Relaxed structures: Sn3Ti on amorphous Al2O3

The learned potential PET-MAD made the oxide and the electrode by melting and quenching. DFT then relaxed the atoms toward forces of 0.1 eV/Å.

A periodic stack of oxide and electrode (Al58O87Sn37Ti12), relaxed in r2SCAN:
194
Lattice="10.5 0 0 0 10.5 0 0 0 28.5031" pbc="T T T"
Al 1.009 0.159 0.013
Al 3.125 8.977 0.015
O 8.894 2.198 0.222
O 0.883 6.399 0.327
O 6.491 6.486 0.41
Al 1.628 2.761 0.458
O 8.915 8.101 0.467
O 9.102 5.583 0.641
O 4.403 9.929 0.551
Al 8.432 9.903 0.582
O 3.323 2.195 0.799
Al 4.713 1.049 0.995
O 0.242 3.725 1.137
Al 5.202 5.523 1.123
O 1.806 9.169 1.174
Al 7.543 7.48 1.38
O 0.893 1.231 1.471
O 3.573 6.109 1.46
O 7.029 9.103 1.64
Al 0.049 5.383 1.746
Al 9.274 2.07 1.965
O 8.611 0.395 2.078
O 5.808 1.04 2.371
O 7.893 3.17 2.549
O 5.886 4.824 2.542
O 1.229 5.998 2.948
Al 2.062 9.24 2.882
Al 7.011 10.298 2.934
O 7.525 6.765 2.999
Al 7.784 4.895 3.131
Al 2.922 6.264 3.071
Al 1.038 1.044 3.268
Al 6.551 2.303 3.345
O 9.53 5.231 3.365
O 2.751 0.282 3.454
O 10.273 2.276 3.462
O 0.475 9.795 3.584
O 2.872 7.911 3.763
O 3.469 4.957 4.094
Al 5.298 4.728 4.222
O 6.215 9.165 4.216
O 7.35 1.026 4.31
O 5.225 2.936 4.314
Al 6.762 7.478 4.415
Al 0.247 5.909 4.452
O 7.157 4.515 4.769
O 5.403 6.429 4.868
O 1.479 1.702 5.116
Al 0.133 2.838 5.099
Al 2.736 0.515 5.242
Al 0.209 9.252 5.244
O 0.576 7.471 5.26
O 0.936 4.473 5.353
Al 2.58 7.96 5.6
Al 2.723 4.673 5.716
Al 5.471 9.8 5.744
O 4.393 0.745 5.82
O 7.752 7.575 5.854
O 1.882 9.576 5.877
Al 7.952 1.081 5.955
Al 5.017 2.438 6.006
O 9.131 2.529 5.971
O 9.327 10.037 5.997
O 4.318 8.518 6.18
Al 7.836 3.787 6.261
O 3.001 6.359 6.322
O 3.814 3.589 6.47
Al 4.756 6.815 6.51
O 6.701 2.424 6.588
O 6.91 10.212 6.709
Al 8.188 8.986 6.871
O 8.423 5.05 7.218
Al 7.615 6.536 7.458
O 5.9 6.426 7.668
O 8.391 7.948 8.237
Sn 0.386 0.055 9.525
Sn 9.299 8.077 10.43
Sn 9.069 5.034 10.488
Sn 6.161 5.225 10.573
Sn 3.43 3.967 10.794
Sn 1.859 6.5 10.924
Sn 2.738 0.75 11.15
Sn 5.909 0.376 11.373
Sn 8.976 0.413 11.601
Sn 6.688 7.626 11.939
Sn 3.677 8.261 12.195
Ti 0.906 9.201 12.359
Sn 6.05 3.091 12.549
Sn 9.23 3.09 12.569
Sn 10.18 6.529 13.008
Sn 1.942 3.049 13.091
Ti 4.572 5.655 13.291
Ti 7.667 5.288 13.706
Ti 8.666 9.031 13.784
Ti 2.917 0.109 13.931
Sn 5.803 9.804 14.155
Sn 0.213 1.097 14.706
Ti 10.21 4.188 14.977
Sn 2.076 5.711 15.044
Ti 3.481 8.137 15.022
Sn 0.823 8.742 15.085
Sn 5.141 3.808 15.344
Sn 5.93 6.926 15.462
Sn 7.975 0.524 15.789
Sn 8.894 6.819 15.88
Ti 2.175 2.887 16.039
Sn 4.539 0.982 16.189
Sn 7.867 3.555 16.468
Ti 1.933 0.142 16.905
Ti 9.736 9.434 17.305
Ti 10.153 1.881 17.421
Sn 0.483 4.562 17.939
Sn 3.546 5.139 17.924
Sn 2.338 7.865 17.866
Sn 6.912 8.642 18.075
Sn 6.576 5.723 18.563
Sn 2.769 2.189 18.909
Sn 9.576 6.964 18.887
Sn 4.301 9.957 18.881
Sn 8.47 0.668 19.333
Sn 5.947 2.124 19.3
Ti 8.377 3.811 19.445
Sn 0.831 10.132 19.679
Sn 0.241 2.463 20.36
O 2.097 6.145 20.951
O 9.801 7.34 21.283
O 8.122 4.361 21.375
O 4.843 4.522 21.37
Al 6.589 5.218 21.547
O 5.884 1.826 21.596
Al 3.5 5.645 21.79
O 6.912 6.915 21.793
Al 0.767 6.632 21.94
Al 8.437 7.842 22.244
O 7.363 9.302 22.233
Al 6.484 0.356 22.45
Al 9.517 3.876 22.351
Al 5.266 3.187 22.545
O 4.267 7.05 22.7
Al 5.802 8.108 22.656
O 0.17 5.123 22.889
O 5.037 9.776 22.919
O 1.386 7.559 23.345
O 6.203 4.567 23.375
O 2.833 5.035 23.36
O 9.169 3.122 23.829
O 6.955 1.25 23.903
O 4.457 2.338 23.857
O 9.058 7.457 23.907
Al 2.92 6.775 24.092
Al 1.306 4.705 24.211
O 6.408 7.556 24.25
Al 4.221 10.006 24.413
Al 5.876 5.868 24.535
O 2.735 0.49 24.721
Al 8.294 2.022 24.756
Al 0.159 7.383 24.806
Al 3.037 2.253 24.938
O 1.488 3.072 24.939
O 3.343 8.547 25.115
Al 5.641 1.854 25.245
O 1.435 6.135 25.277
O 4.286 6.15 25.279
Al 7.94 7.472 25.343
O 0.363 9.146 25.377
O 5.313 0.132 25.643
O 9.641 1.195 25.635
Al 1.977 9.681 25.639
O 7.991 9.236 25.849
O 7.023 5.917 25.932
O 7.115 2.328 26.076
Al 0.267 2.525 26.21
O 4.166 2.584 26.241
Al 9.532 10.016 26.238
Al 4.317 7.52 26.343
O 9.521 7.093 26.36
Al 6.483 9.76 26.692
O 10.051 3.953 26.779
O 5.693 8.272 26.934
O 2.177 9.882 27.33
O 1.178 1.761 27.519
Al 6.629 5.338 27.52
O 3.216 7.366 27.701
O 7.311 0.232 27.9
Al 7.268 2.147 27.892
Al 4.135 3.187 27.926
O 7.507 3.976 27.983
O 4.975 4.796 28.019
O 9.932 10.113 27.96
O 2.514 4.171 28.11
Al 9.836 6.887 28.074
Al 9.256 3.924 28.308
O 5.582 2.161 28.416
Al 2.507 5.892 28.426

A periodic stack of oxide and electrode (Al58O87Sn37Ti12), relaxed in r2SCAN:
194
Lattice="10.5 0 0 0 10.5 0 0 0 28.2707" pbc="T T T"
O 9.651 0.915 0.082
O 2.096 1.714 0.32
O 6.89 2.425 0.331
O 6.562 7.499 0.555
O 1.905 9.739 0.739
Al 1.881 7.903 0.759
Al 7.995 1.136 0.891
O 3.818 7.952 0.99
Al 0.032 9.894 0.967
O 4.861 3.613 1.095
Al 6.69 4.116 1.163
O 0.035 3.104 1.264
Al 1.137 4.603 1.323
O 1.94 6.305 1.574
Al 2.123 0.734 1.739
O 0.214 8.213 1.689
O 10.088 5.309 2.04
O 6.368 5.535 2.338
Al 6.907 7.196 2.296
O 0.558 0.408 2.506
O 8.359 0.596 2.488
Al 3.876 3.277 2.516
O 7.707 3.571 2.505
Al 9.442 3.717 2.502
O 2.367 4.179 2.706
Al 10.184 6.914 2.727
Al 4.183 8.166 2.688
O 3.395 1.52 2.794
O 8.472 7.293 3.139
O 5.886 8.441 3.089
Al 2.357 5.884 3.22
Al 9.7 0.901 3.543
O 3.333 9.403 3.635
O 3.825 6.715 3.655
O 9.775 2.668 3.911
O 4.886 3.721 3.915
Al 6.759 4.499 3.897
O 0.917 6.516 4.006
Al 3.882 0.525 4.154
O 5.605 0.428 4.632
O 8.677 5.071 4.597
Al 6.088 9.194 4.749
O 6.447 6.106 4.885
Al 8.152 6.779 4.911
O 7.156 3.167 5.134
O 9.632 0.098 5.159
Al 4.784 6.566 5.225
Al 8.926 3.479 5.276
O 7.561 8.569 5.374
Al 4.009 3.771 5.494
Al 3.055 8.95 5.515
O 2.446 2.926 5.552
O 4.749 8.321 5.611
O 3.06 0.228 5.733
Al 6.278 1.769 5.765
Al 0.765 6.626 5.813
O 9.639 7.394 5.8
Al 9.142 9.07 5.998
O 3.947 5.36 6.057
O 1.881 7.924 6.108
O 4.732 2.381 6.401
O 0.727 5.025 6.444
O 9.873 2.624 6.548
O 7.472 1.059 6.715
Al 1.064 3.369 6.68
Al 9.172 0.988 6.771
Al 3.106 1.665 6.781
O 9.352 9.876 7.569
O 1.843 2.23 7.843
Sn 5.631 10.115 8.768
Ti 8.469 9.483 9.316
Sn 9.932 6.878 9.915
Sn 6.537 7.365 9.889
Sn 1.507 2.684 10.152
Sn 8.537 4.314 10.189
Sn 5.528 4.512 10.204
Sn 3.512 8.318 10.538
Sn 9.439 1.355 10.661
Sn 2.136 5.512 10.717
Sn 3.292 0.727 11.108
Sn 6.222 1.297 11.079
Sn 0.612 9.309 11.154
Sn 7.504 9.095 12.053
Ti 7.348 3.37 12.607
Sn 4.726 5.39 12.839
Sn 9.4 5.881 12.765
Sn 0.855 3.717 13.063
Sn 4.761 8.525 13.225
Sn 9.203 1.47 13.694
Sn 9.912 8.829 13.803
Sn 2.856 0.649 14.001
Sn 5.131 2.677 14.154
Ti 6.529 0.273 14.486
Sn 7.232 5.166 14.706
Sn 2.769 4.414 15.431
Ti 4.721 6.532 15.435
Sn 2.024 7.478 15.387
Ti 0.726 2.34 15.521
Ti 7.691 2.471 15.827
Ti 4.279 9.279 15.843
Sn 7.096 8.418 16.015
Ti 9.144 0.022 16.116
Sn 9.766 4.739 16.345
Ti 9.844 7.641 16.322
Ti 4.042 1.565 16.49
Sn 1.486 10.204 16.646
Sn 5.342 3.93 17.293
Ti 7.198 6.017 17.41
Sn 6.581 0.448 17.634
Sn 9.837 2.075 18.059
Sn 2.161 3.146 18.175
Sn 1.949 6.222 18.183
Sn 4.777 7.414 18.276
Sn 3.844 10.197 18.618
Sn 10.07 9.617 18.773
Sn 9.609 6.419 19.107
Ti 7.649 8.484 19.092
Sn 7.774 3.777 19.188
O 7.506 8.502 21.107
Al 3.127 0.516 21.169
O 4.422 1.831 21.205
O 7.336 0.915 21.346
O 1.979 9.777 21.523
O 4.454 4.481 21.649
O 2.037 2.033 21.69
O 9.782 3.517 21.682
O 9.759 0.757 21.773
Al 8.665 2.177 21.761
Al 8.403 9.97 21.836
Al 5.693 0.94 21.983
Al 3.49 3.108 22.031
O 4.598 10.023 21.978
Al 0.828 3.17 22.346
Al 7.15 7.197 22.251
Al 0.504 10.115 22.258
O 5.334 7.223 22.352
O 9.789 8.845 22.537
O 7.095 5.378 22.603
O 2.03 4.418 22.697
Al 5.282 5.474 22.679
Al 4.423 8.62 22.957
O 8.128 2.603 23.493
O 5.875 1.469 23.631
O 7.952 10.144 23.597
Al 8.027 4.358 23.772
O 3.729 2.936 23.916
O 7.751 7.527 23.867
O 0.827 10.465 24.034
O 0.487 2.749 24.109
Al 3.014 4.523 24.127
O 3.011 8.557 24.084
Al 9.037 8.76 24.172
O 4.567 5.43 24.365
Al 7.494 1.143 24.471
O 5.374 8.952 24.453
O 9.417 4.97 24.707
Al 1.51 9.062 24.837
Al 0.198 1.282 25.006
Al 4.851 2.006 24.978
O 0.032 8.139 25.113
Al 0.329 4.095 25.214
Al 6.712 8.127 25.173
O 7.093 4.481 25.357
O 1.894 4.955 25.451
Al 3.955 9.433 25.471
O 3.795 0.72 25.585
O 9.074 0.881 25.585
Al 5.439 5.096 25.926
O 8.077 8.928 25.926
O 6.378 1.139 25.951
O 6.287 6.805 26.325
O 1.17 1.544 26.431
O 4.88 3.385 26.394
Al 8.574 4.665 26.427
O 2.333 9.491 26.354
O 9.967 3.571 26.736
Al 10.35 7.63 26.795
O 5.01 9.02 26.938
O 9.103 6.403 27.01
Al 8.788 10.255 26.974
Al 2.659 0.709 27.086
Al 2.378 5.57 27.079
O 4.111 6.028 27.148
Al 5.84 0.071 27.247
O 1.431 7.081 27.432
Al 7.497 6.652 27.626
O 9.972 9.093 27.682
Al 0.526 2.486 27.903
Al 5.194 2.572 27.949
Al 4.912 7.507 27.878
O 4.504 0.96 28.019
O 1.719 4.264 27.999
O 7.364 4.919 27.963
O 7.351 10.337 28.111

A periodic stack of oxide and electrode (Al58O87Sn37Ti12), relaxed in r2SCAN:
194
Lattice="10.5 0 0 0 10.5 0 0 0 28.5177" pbc="T T T"
O 8.572 8.512 0.104
O 0.412 0.015 0.33
O 6.248 0.103 0.454
O 8.462 1.841 0.533
O 5.988 7.5 0.522
Al 6.741 5.955 0.804
Al 6.89 8.957 0.787
Al 9.664 7.296 0.865
Al 9.978 1.188 1.116
Al 3.695 6.057 1.422
Al 2.583 1.556 1.572
O 5.278 5.121 1.556
Al 2.173 8.801 1.596
O 8.291 6.478 1.713
Al 7.333 0.959 1.839
O 0.676 7.7 1.848
O 0.868 1.961 2.108
O 3.54 2.892 2.189
O 3.454 7.687 2.316
O 2.598 10.417 2.35
O 6.318 2.232 2.408
O 2.405 5.275 2.428
O 7.157 9.637 2.453
Al 5.266 3.566 2.58
O 9.106 0.813 2.65
Al 1.222 6.434 3.098
Al 8.455 6.026 3.388
O 10.205 5.603 3.514
Al 10.426 1.405 3.61
Al 2.777 3.79 3.554
O 7.422 4.69 3.807
O 4.443 4.289 4.035
Al 2.559 0.287 4.115
Al 7.059 8.973 4.062
O 8.287 7.619 4.222
Al 3.79 7.831 4.161
O 5.646 7.94 4.335
O 1.899 7.431 4.396
O 0.823 0.141 4.541
O 2.864 1.998 4.498
O 10.021 2.747 4.61
O 1.675 4.515 4.791
O 3.566 9.538 4.782
Al 10.389 4.475 4.945
O 7.093 10.209 5.409
Al 7.48 4.399 5.536
Al 4.542 4.935 5.649
O 4.022 6.637 5.595
O 5.581 2.383 5.658
O 8.998 5.459 5.774
Al 8.807 7.257 5.893
Al 3.899 2.19 5.991
Al 6.909 1.405 6.121
Al 5.694 7.256 6.053
Al 1.439 7.512 6.128
O 10.249 8.23 6.063
O 6.155 5.408 6.171
Al 0.395 9.926 6.191
O 8.046 2.817 6.252
Al 9.775 2.361 6.408
O 3.481 3.849 6.604
Al 1.845 4.52 6.639
Al 3.614 9.693 6.614
O 7.347 7.79 6.702
O 9.977 0.72 6.831
O 0.315 3.696 6.778
O 1.93 9.112 6.77
O 3.557 0.845 6.961
O 5.079 8.771 6.968
O 1.554 6.131 7.086
Al 6.755 9.418 7.219
O 7.005 0.624 7.723
Ti 7.959 0.536 9.415
Sn 4.97 5.178 9.429
Sn 9.462 8.53 9.598
Sn 9.74 5.345 9.911
Sn 0.69 2.575 10.132
Sn 7.344 3.32 10.245
Sn 1.825 7.585 10.217
Sn 6.348 8.837 10.164
Sn 3.714 10.11 10.452
Sn 4.052 2.836 10.896
Ti 7.298 6.293 11.151
Ti 1.9 4.903 11.572
Sn 9.858 0.543 11.813
Ti 6.445 0.924 11.821
Sn 4.356 6.526 11.932
Ti 8.263 8.875 12.193
Sn 10.216 6.771 12.428
Ti 5.355 8.928 13.028
Sn 2.445 9.199 13.002
Ti 3.843 1.135 13.081
Sn 10.423 3.428 13.094
Sn 7.408 3.977 13.052
Sn 3.531 3.904 13.874
Ti 2.156 6.493 13.893
Sn 7.435 7.045 14.112
Ti 10.297 9.028 14.114
Sn 7.694 0.074 14.28
Sn 1.181 1.059 14.64
Ti 5.876 2.212 14.564
Sn 4.679 7.103 15.421
Sn 4.643 10.237 15.428
Sn 9.561 5.824 15.765
Sn 8.429 2.954 16.07
Ti 3.484 2.168 16.335
Sn 1.933 4.704 16.349
Sn 1.438 8.012 16.302
Sn 5.614 4.376 16.469
Sn 9.562 10.056 16.649
Sn 6.048 1.357 17.687
Sn 0.926 2.01 17.665
Sn 2.899 10.129 17.888
Sn 4.969 7.952 18.215
Sn 9.71 6.591 18.604
Ti 8.91 1.325 18.748
Sn 3.716 3.769 18.715
Sn 7.71 8.81 18.686
Sn 8.345 4.002 18.881
Sn 2.174 6.495 18.861
Sn 6.031 5.553 19.553
O 9.109 0.967 20.587
Al 8.379 9.815 21.177
Al 8.008 2.09 21.507
O 10.086 9.21 21.591
O 6.652 5.927 21.769
O 2.496 9.767 21.785
O 4.625 1.265 21.945
O 6.764 3.336 21.872
O 3.103 6.522 21.908
O 7.208 0.491 22.004
O 5.101 8.706 22.041
O 1.174 1.599 22.054
O 9.432 6.007 22.187
Al 0.882 10.248 22.212
O 9.164 3.235 22.28
O 3.453 3.458 22.288
Al 8.006 4.825 22.348
Al 3.288 8.251 22.259
Al 2.93 1.592 22.4
Al 5.178 2.917 22.446
O 7.892 8.408 22.375
Al 6.377 7.499 22.465
Al 9.558 7.736 22.482
Al 5.605 10.386 22.512
Al 2.753 5.068 22.82
Al 0.29 2.957 22.894
O 1.024 4.592 23.156
O 0.655 10.057 23.938
Al 10.148 5.648 23.968
O 0.052 7.419 23.958
O 2.944 8.096 24.002
O 2.914 1.266 24.145
O 8.218 5.207 24.131
O 5.33 2.78 24.198
O 5.931 7.17 24.169
O 5.366 10.391 24.243
O 3.68 5.315 24.393
O 0.297 2.364 24.544
Al 4.167 7.035 24.755
Al 1.38 0.818 25.002
Al 4.479 1.365 25.045
Al 1.236 8.495 24.956
Al 7.045 6.088 25.155
Al 4.713 4.085 25.279
O 0.004 5.12 25.723
Al 5.613 9.478 25.791
O 5.846 5.16 25.94
O 2.019 9.871 25.961
O 3.803 2.828 26.101
Al 0.216 3.232 26.132
O 1.936 7.123 26.195
O 4.525 8.047 26.228
O 7.23 9.245 26.248
O 8.252 6.708 26.325
O 4.831 0.395 26.535
O 10.308 8.853 26.498
O 1.159 1.654 26.654
Al 8.625 8.432 26.791
O 9.134 3.444 26.925
Al 9.071 5.29 27.095
Al 1.338 5.762 27.191
Al 2.568 2.55 27.261
O 1.567 4.001 27.305
Al 3.177 7.751 27.326
Al 1.038 9.795 27.418
O 6.125 2.602 27.74
Al 5.208 1.2 28.041
Al 7.733 3.081 27.998
O 10.312 6.152 28.15
O 7.695 4.865 28.303
O 2.992 6.267 28.318
O 2.389 8.921 28.381
O 3.369 1.56 28.503

A periodic stack of oxide and electrode (Al58O87Sn37Ti12), relaxed in r2SCAN:
194
Lattice="10.5 0 0 0 10.5 0 0 0 27.7286" pbc="T T T"
O 7.822 10.48 0.167
Al 4.426 4.845 0.431
O 7.751 2.405 0.646
Al 7.157 6.741 0.6
O 4.935 3.073 0.661
O 5.4 6.241 0.714
O 2.774 5.105 1.039
O 4.135 0.445 1.108
O 3.248 8.252 1.143
Al 0.322 1.93 1.325
O 0.152 6.22 1.262
Al 1.616 7.369 1.286
Al 2.469 9.947 1.263
O 0.984 3.509 1.415
O 6.466 8.254 1.573
Al 6.442 2.874 1.691
Al 8.067 0.617 1.762
O 1.764 1.01 1.947
Al 4.798 7.705 1.938
O 0.98 8.977 1.994
O 7.925 6.442 2.266
O 9.532 1.483 2.446
O 6.521 1.204 2.523
Al 1.65 4.829 2.476
O 8.636 9.559 2.518
Al 4.969 0.402 2.675
O 6.275 4.192 2.739
Al 9.6 6.023 2.68
O 2.025 6.59 2.921
Al 7.659 8.142 2.875
O 4.788 9.245 3.168
Al 2.427 2.017 3.266
Al 10.217 9.063 3.265
O 4.689 6.657 3.448
O 2.754 3.753 3.463
O 0.074 4.834 3.582
O 3.976 1.354 3.792
O 9.473 7.493 3.767
Al 5.953 5.423 3.897
Al 9.91 1.357 4.147
O 1.107 1.761 4.383
Al 2.854 7.006 4.447
O 7.038 8.131 4.575
O 10.009 10.155 4.641
Al 5.404 8.857 4.796
O 8.588 1.977 5.102
Al 3.391 4.169 5.105
O 7.351 5.568 5.125
O 5.029 4.69 5.247
O 1.502 8.105 5.159
Al 0.503 4.841 5.325
O 5.695 0.026 5.413
O 2.247 5.491 5.383
Al 8.454 7.039 5.356
O 3.945 8.149 5.54
Al 4.345 1.355 5.616
Al 7.073 1.162 5.83
O 5.871 2.417 6.029
O 3.131 2.709 6.016
O 9.995 6.112 5.956
Al 1.569 1.785 6.148
O 2.868 0.317 6.178
O 0.381 3.355 6.258
Al 6.518 4.187 6.259
Al 2.593 9.086 6.282
O 9.248 8.368 6.446
Al 9.493 10.119 6.412
Al 0.352 7.567 6.497
O 0.117 0.961 6.839
Al 9.399 2.408 6.829
O 8.105 0.475 7.025
O 8.053 3.58 7.109
O 1.364 8.638 7.534
Sn 5.733 5.818 8.467
Ti 8.01 4.149 8.964
Sn 0.048 5.572 9.156
Sn 4.4 8.505 9.216
Ti 1.607 8.069 9.368
Sn 3.154 5.468 9.763
Sn 2.787 2.341 9.921
Sn 10.053 2.46 9.894
Sn 5.632 2.68 9.851
Sn 8.181 7.21 9.895
Sn 6.684 10.374 10.114
Sn 10.027 9.95 10.337
Sn 2.61 10.102 11.112
Sn 6.521 5.186 11.48
Ti 7.769 2.332 11.759
Ti 9.25 4.618 11.823
Sn 0.258 7.152 11.769
Ti 3.173 7.149 12.032
Sn 5.729 8.342 11.959
Sn 1.421 4.093 12.192
Ti 4.153 4.128 12.504
Sn 8.576 10.324 12.995
Ti 8.092 7.173 13.133
Sn 5.708 1.84 13.612
Sn 2.659 1.679 13.692
Sn 9.801 2.556 13.888
Ti 7.371 4.251 13.931
Ti 5.245 6.367 13.905
Ti 10.234 5.746 14.165
Sn 2.897 8.971 14.218
Sn 2.594 5.562 14.498
Sn 10.307 8.645 14.806
Sn 6.357 8.978 14.892
Ti 4.835 4.032 15.554
Ti 4.373 0.511 15.72
Sn 7.702 6.233 15.837
Sn 7.267 2.6 16.345
Sn 4.428 6.914 16.656
Sn 2.533 2.461 16.802
Sn 10.126 3.388 16.753
Sn 0.753 6.381 16.81
Sn 7.396 10.318 17.322
Sn 2.445 9.573 17.377
Sn 10.081 9.005 17.867
Sn 5.07 1.802 18.347
Sn 5.846 4.683 18.395
Sn 2.93 4.924 18.372
Sn 7.569 7.149 18.611
Sn 5.014 9.111 18.664
O 8.986 5.933 20.092
O 10.14 0.473 20.666
O 2.524 0.268 20.908
Al 9.806 7.218 21.02
O 0.842 8.174 21.117
Al 0.954 10.004 21.136
Al 8.589 4.658 21.239
O 7.411 1.641 21.299
O 9.734 3.292 21.409
Al 9.107 1.534 21.483
O 6.886 4.331 21.52
Al 3.12 1.651 21.713
O 4.517 2.791 21.655
Al 6.263 2.72 21.936
O 8.637 8.098 21.911
O 0.372 5.853 21.953
O 5.841 7.167 22.01
O 2.138 3.143 22.051
Al 0.653 4.035 22.197
Al 1.704 7.097 22.381
O 2.965 5.75 22.48
Al 3.667 4.103 22.637
O 3.176 8.188 22.578
Al 7.114 8.308 22.698
Al 6.756 5.75 22.808
O 8.536 5.445 22.884
Al 4.344 6.855 22.998
O 1.098 10.165 22.972
O 3.622 0.811 23.289
O 9.095 1.029 23.278
O 5.196 5.029 23.291
Al 2.805 9.743 23.274
O 6.618 9.828 23.261
O 6.202 2.086 23.702
Al 7.394 0.73 23.823
Al 10.001 5.94 23.83
O 0.266 4.273 23.893
O 0.779 7.278 24.03
Al 0.013 0.418 24.111
O 7.047 7.159 24.103
O 3.8 3.415 24.335
Al 4.56 1.838 24.387
O 4.438 6.753 24.857
O 2.745 9.157 24.966
O 0.657 1.814 25.059
Al 4.617 4.917 25.118
Al 10.431 3.422 25.371
O 9.343 5.858 25.474
Al 1.154 8.33 25.473
O 0.241 9.888 25.545
O 7.67 0.477 25.587
Al 6.055 7.245 25.552
O 6.299 5.206 25.844
O 8.71 3.161 25.892
O 4.422 1.049 26.013
Al 8.001 4.832 26.13
O 5.388 9.032 26.16
Al 3.824 9.807 26.179
Al 1.094 0.828 26.52
O 3.665 4.568 26.597
Al 7.067 9.549 26.646
O 0.614 4.464 26.658
O 7.328 7.764 26.8
Al 8.391 1.569 26.931
O 0.95 7.382 26.984
O 2.307 2.237 27.226
Al 10.197 6.002 27.154
O 2.324 10.168 27.214
O 10.195 1.348 27.514
Al 2.043 3.988 27.526
Al 3.969 1.764 27.613
O 8.417 5.533 27.7

A periodic stack of oxide and electrode (Al58O87Sn37Ti12), relaxed in r2SCAN:
194
Lattice="10.5 0 0 0 10.5 0 0 0 27.3343" pbc="T T T"
Al 6.373 7.42 0.141
O 7.914 8.47 0.096
Al 10.303 3.307 0.362
O 2.222 5.893 0.542
Al 0.587 6.319 0.674
O 7.2 5.961 0.805
O 9.441 1.833 1.02
O 1.592 3.188 1.044
O 4.781 1.668 1.203
O 6.935 3.385 1.212
O 4.444 4.577 1.198
O 10.191 4.901 1.331
O 2.729 9.47 1.305
Al 7.67 1.76 1.35
Al 5.269 10.396 1.433
O 7.021 0.103 1.547
Al 10.297 0.316 1.493
O 5.89 8.352 1.723
Al 7.759 9.024 1.831
Al 5.307 3.202 1.909
Al 3.112 5.461 1.945
O 0.569 7.617 1.924
O 1.205 0.99 2.237
Al 2.131 8.251 2.397
O 9.377 9.613 2.449
Al 7.348 5.959 2.576
O 3.413 7.097 2.669
Al 2.724 0.239 2.808
Al 1.71 2.783 2.768
O 8.143 7.524 2.818
O 4.495 10.288 3.044
Al 9.947 4.675 3.069
O 7.863 1.9 3.162
Al 5.034 7.592 3.173
O 2.465 4.557 3.335
O 8.222 4.63 3.288
Al 9.831 7.878 3.255
O 5.82 6.031 3.415
O 2.977 1.854 3.605
O 0.192 3.2 3.628
O 5.678 3.383 3.615
O 10.258 6.161 3.843
O 1.911 9.399 3.752
Al 7.456 3.327 4.244
Al 8.331 0.883 4.545
O 5.12 8.446 4.71
Al 5.234 10.229 4.691
O 10.083 0.525 4.814
Al 5.191 4.7 4.761
O 6.898 0.037 4.891
O 10.269 8.27 4.974
Al 0.757 9.711 5.14
Al 10.441 2.269 5.17
Al 2.65 5.021 5.15
O 4.093 6.083 5.32
Al 3.127 2.101 5.359
O 8.677 2.52 5.388
O 3.824 3.699 5.537
O 6.754 4.453 5.579
Al 10.402 6.542 5.572
O 4.065 0.6 5.8
O 1.492 2.362 5.887
O 1.377 5.766 5.995
Al 4.834 7.457 6.177
O 9.07 6.047 6.528
Al 7.434 5.708 6.566
O 1.656 9.893 6.567
O 6.236 6.828 6.97
Al 3.257 10.084 7.128
O 4.185 8.625 7.29
Sn 7.424 0.105 8.149
Sn 6.609 2.885 8.898
Sn 1.305 6.083 8.857
Sn 10.118 3.213 9.009
Sn 5.788 8.319 9.262
Sn 0.955 9.098 9.391
Sn 3.981 1.104 9.485
Sn 4.148 5.842 9.885
Sn 8.707 7.62 9.858
Sn 9.294 0.472 10.283
Sn 2.024 2.984 10.491
Ti 6.388 0.63 11.04
Ti 4.887 3.412 11.098
Sn 9.981 5.358 11.274
Sn 7.963 3.077 11.578
Sn 1.946 7.413 11.656
Sn 3.982 9.55 11.958
Sn 7.139 8.676 12.217
Sn 6.335 5.546 12.34
Sn 0.765 0.415 12.615
Ti 3.227 1.637 12.958
Ti 10.463 3.147 13.049
Sn 3.053 4.587 12.973
Ti 8.466 0.77 13.164
Sn 5.882 2.017 13.441
Sn 9.824 8.392 13.519
Ti 4.226 7.189 13.715
Ti 0.591 5.884 14.004
Ti 5.574 9.79 14.313
Ti 7 7.161 14.602
Sn 8.668 4.676 14.939
Sn 2.836 10.33 15.145
Sn 1.754 3.307 15.226
Sn 5.557 4.814 15.439
Sn 10.002 1.494 15.646
Ti 4.333 2.278 15.715
Sn 2.158 7.446 15.716
Ti 7.202 2.114 15.871
Sn 7.997 9.607 15.884
Ti 9.7 7.274 16.16
Sn 4.956 7.931 16.655
Sn 0.666 9.705 17.156
Sn 5.532 0.237 17.301
Sn 0.697 5.37 17.472
Sn 7.309 6.327 17.551
Sn 9.075 3.377 17.866
Sn 3.159 3.942 17.913
Sn 2.84 0.935 18.274
Sn 6.098 3.652 18.309
O 2.796 3.686 20.104
O 4.004 8.433 20.561
Al 1.995 2.263 20.837
Al 8.994 4.035 20.809
O 7.414 4.747 20.832
O 7.082 9.866 20.797
O 8.597 2.26 20.989
O 9.647 7.955 20.974
O 0.429 3.189 21.116
Al 2.788 5.105 21.1
O 6.527 7.433 21.123
O 1.885 6.655 21.184
Al 5.503 8.972 21.173
Al 8.041 8.38 21.301
O 0.985 0.8 21.38
Al 7.473 0.974 21.539
Al 6.196 5.732 21.527
O 4.448 5.393 21.61
Al 0.191 6.891 21.817
Al 10.041 1.687 21.918
O 9.936 5.268 21.855
Al 3.103 7.85 21.905
O 6.106 1.659 22.247
O 3.114 1.653 22.325
O 8.932 0.349 22.501
Al 2.011 0.302 22.711
O 2.243 4.525 22.739
O 2.074 9.052 22.681
O 5.014 9.616 22.709
Al 0.5 4.165 22.847
Al 4.686 1.95 23.14
O 7.926 8.367 23.1
O 10.37 2.597 23.416
O 6.495 5.726 23.37
O 3.659 7.022 23.409
Al 3.77 5.158 23.473
O 0.433 7.225 23.639
O 4.847 3.652 23.676
Al 8.695 9.779 23.845
Al 7.032 7.242 24.132
O 1.246 0.141 24.317
Al 6.419 4.188 24.296
Al 1.248 8.761 24.268
Al 5.582 9.89 24.285
O 7.746 3.043 24.392
O 10.34 4.759 24.493
O 7.244 10.392 24.634
O 4.832 1 24.738
Al 9.937 6.389 24.909
O 5.669 8.168 24.896
O 9.894 9.1 24.941
Al 9.617 3.155 24.972
O 3.609 5.482 25.234
O 8.248 6.728 25.24
Al 4.008 7.275 25.212
Al 7.607 1.485 25.277
O 9.321 1.292 25.386
O 2.648 8.54 25.593
Al 0.459 0.74 25.826
O 6.134 4.554 26.025
O 0.665 2.679 26.145
O 3.883 3.027 26.454
O 2.187 0.78 26.649
Al 4.961 1.517 26.561
O 8.962 3.866 26.62
O 10.427 7.059 26.565
Al 9.485 8.602 26.596
O 6.734 1.672 26.74
Al 4.442 4.894 26.676
Al 2.284 2.523 26.899
O 4.848 6.814 26.865
Al 2.987 9.738 26.908
O 4.707 10.188 27.039
Al 7.421 4.444 27.215
O 10.426 10.026 27.227
